Relaxed surfaces of CoGa2S4 (I-4)

Miller indices refer to the conventional cell with roughly a = 5.2 Å, c = 10.3 Å. A slab's termination, or an adsorbate's site, needn't be the most stable one. Unless it was free, the lattice is the bulk crystal's, which may come from another functional.

A (100) slab with CO added as an adsorbate (1 C, 6 Co, 12 Ga, 1 O and 24 S atoms), relaxed in r2SCAN+rVV10 with the first 24 atoms held:
44
Lattice="10.4783 0 0 -5.2392 10.3495 0 0 0 21.9599" pbc="T T F"
S 1.25 1.23 5.71
S 6.489 1.23 5.71
S -1.346 3.959 5.684
S 3.893 3.959 5.684
Ga -0.043 2.659 6.885
Ga 5.196 2.659 6.885
Co -2.396 4.906 7.303
Co 2.843 4.906 7.303
Ga 2.286 0.414 7.416
Ga 7.525 0.414 7.416
S -3.958 8.957 8.33
S 1.281 8.957 8.33
S -1.249 6.532 8.372
S 3.99 6.532 8.372
S 4.002 1.301 8.459
S 9.241 1.301 8.459
S 1.28 3.778 8.452
S 6.519 3.778 8.452
Ga 0 5.165 9.73
Ga 5.239 5.165 9.73
Ga -2.621 7.738 9.729
Ga 2.618 7.738 9.729
Co -0.003 10.233 9.73
Co 5.236 10.233 9.73
S 1.221 1.313 11.001
S 6.498 1.313 10.953
S -1.327 3.809 11.004
S 3.956 3.787 10.997
S 1.246 6.532 11.09
S 6.493 6.521 11.08
S 3.958 8.95 11.132
S -1.294 8.974 11.132
Ga 8.191 0.413 12.024
Ga 2.969 0.462 12.028
Co 2.389 4.899 12.156
Co 7.822 5.129 12.307
Ga 5.339 2.692 12.513
Ga 0.003 2.678 12.551
C -1.663 6.205 13.452
S 9.2 1.244 13.737
S 4.045 1.277 13.712
S 6.639 3.997 13.729
S 1.315 3.958 13.765
O -1.133 6.842 14.227

A (100) slab (6 Co, 12 Ga and 24 S atoms), relaxed in r2SCAN+rVV10 with the first 24 atoms held:
42
Lattice="10.4783 0 0 -5.2392 10.3495 0 0 0 21.9599" pbc="T T F"
S 1.25 1.23 5.71
S 6.489 1.23 5.71
S -1.346 3.959 5.684
S 3.893 3.959 5.684
Ga -0.043 2.659 6.885
Ga 5.196 2.659 6.885
Co -2.396 4.906 7.303
Co 2.843 4.906 7.303
Ga 2.286 0.414 7.416
Ga 7.525 0.414 7.416
S -3.958 8.957 8.33
S 1.281 8.957 8.33
S -1.249 6.532 8.372
S 3.99 6.532 8.372
S 4.002 1.301 8.459
S 9.241 1.301 8.459
S 1.28 3.778 8.452
S 6.519 3.778 8.452
Ga 0 5.165 9.73
Ga 5.239 5.165 9.73
Ga -2.621 7.738 9.729
Ga 2.618 7.738 9.729
Co -0.003 10.233 9.73
Co 5.236 10.233 9.73
S 1.238 1.301 10.994
S 6.47 1.3 11.002
S -1.276 3.776 11.008
S 3.959 3.776 11.003
S 1.252 6.526 11.086
S 6.493 6.522 11.087
S -1.282 8.954 11.13
S 3.956 8.953 11.131
Ga 2.955 0.415 12.036
Ga 8.191 0.414 12.036
Co 2.4 4.901 12.161
Co 7.639 4.894 12.162
Ga 0.046 2.653 12.575
Ga 5.275 2.655 12.577
S 3.984 1.227 13.749
S 9.224 1.229 13.746
S 1.351 3.947 13.777
S 6.579 3.953 13.776

A (100) slab (6 Co, 12 Ga and 24 S atoms), relaxed in HSE06+D4 with the first 24 atoms held:
42
Lattice="10.4783 0 0 -5.2392 10.3495 0 0 0 21.9599" pbc="T T F"
S 1.25 1.23 5.71
S 6.489 1.23 5.71
S -1.346 3.959 5.684
S 3.893 3.959 5.684
Ga -0.043 2.659 6.885
Ga 5.196 2.659 6.885
Co -2.396 4.906 7.303
Co 2.843 4.906 7.303
Ga 2.286 0.414 7.416
Ga 7.525 0.414 7.416
S -3.958 8.957 8.33
S 1.281 8.957 8.33
S -1.249 6.532 8.372
S 3.99 6.532 8.372
S 4.002 1.301 8.459
S 9.241 1.301 8.459
S 1.28 3.778 8.452
S 6.519 3.778 8.452
Ga 0 5.165 9.73
Ga 5.239 5.165 9.73
Ga -2.621 7.738 9.729
Ga 2.618 7.738 9.729
Co -0.003 10.233 9.73
Co 5.236 10.233 9.73
S 1.243 1.349 10.981
S 6.482 1.349 10.981
S -1.288 3.785 10.983
S 3.951 3.785 10.983
S 1.239 6.538 11.075
S 6.478 6.538 11.075
S -1.314 8.949 11.152
S 3.925 8.949 11.152
Ga 2.93 0.43 12.025
Ga 8.169 0.43 12.025
Co 2.413 4.918 12.209
Co 7.652 4.918 12.209
Ga 0.029 2.673 12.562
Ga 5.269 2.673 12.562
S 3.984 1.23 13.724
S 9.223 1.23 13.724
S 1.285 3.964 13.804
S 6.524 3.964 13.804

A (100) slab with CO added as an adsorbate (1 C, 6 Co, 12 Ga, 1 O and 24 S atoms), relaxed in HSE06+D4 with the first 24 atoms held:
44
Lattice="10.4783 0 0 -5.2392 10.3495 0 0 0 21.9599" pbc="T T F"
S 1.25 1.23 5.71
S 6.489 1.23 5.71
S -1.346 3.959 5.684
S 3.893 3.959 5.684
Ga -0.043 2.659 6.885
Ga 5.196 2.659 6.885
Co -2.396 4.906 7.303
Co 2.843 4.906 7.303
Ga 2.286 0.414 7.416
Ga 7.525 0.414 7.416
S -3.958 8.957 8.33
S 1.281 8.957 8.33
S -1.249 6.532 8.372
S 3.99 6.532 8.372
S 4.002 1.301 8.459
S 9.241 1.301 8.459
S 1.28 3.778 8.452
S 6.519 3.778 8.452
Ga 0 5.165 9.73
Ga 5.239 5.165 9.73
Ga -2.621 7.738 9.729
Ga 2.618 7.738 9.729
Co -0.003 10.233 9.73
Co 5.236 10.233 9.73
S 1.238 1.358 10.978
S 6.504 1.352 10.952
S -1.327 3.809 10.979
S 3.952 3.787 10.981
S 1.239 6.54 11.078
S 6.484 6.533 11.069
S 3.929 8.944 11.153
S -1.322 8.965 11.153
Ga 8.172 0.425 12.02
Ga 2.943 0.466 12.02
Co 2.412 4.919 12.208
Co 7.8 5.101 12.323
Ga -0.003 2.689 12.531
Ga 5.321 2.699 12.521
C -1.62 6.228 13.542
S 9.221 1.234 13.717
S 4.027 1.266 13.701
S 1.257 3.968 13.789
S 6.579 3.988 13.765
O -1.11 6.857 14.316
